Relaxed crystal structures

PtIn4 (P4/mmm), relaxed in r2SCAN:
{"group": "P4/mmm", "cell": {"a": 4.532, "c": 6.055}, "sites": [["Pt", "1a", 0, 0, 0], ["In", "4i", 0, 0.5, 0.2616]]}

Pt3In2 (R-3m), relaxed in r2SCAN:
{"group": "R-3m", "cell": {"a": 5.613, "c": 20.791}, "sites": [["Pt", "18h", 0.4987, 0.5013, 0.1056], ["In", "6c", 0, 0, 0.1129], ["In", "6c", 0, 0, 0.3326]]}
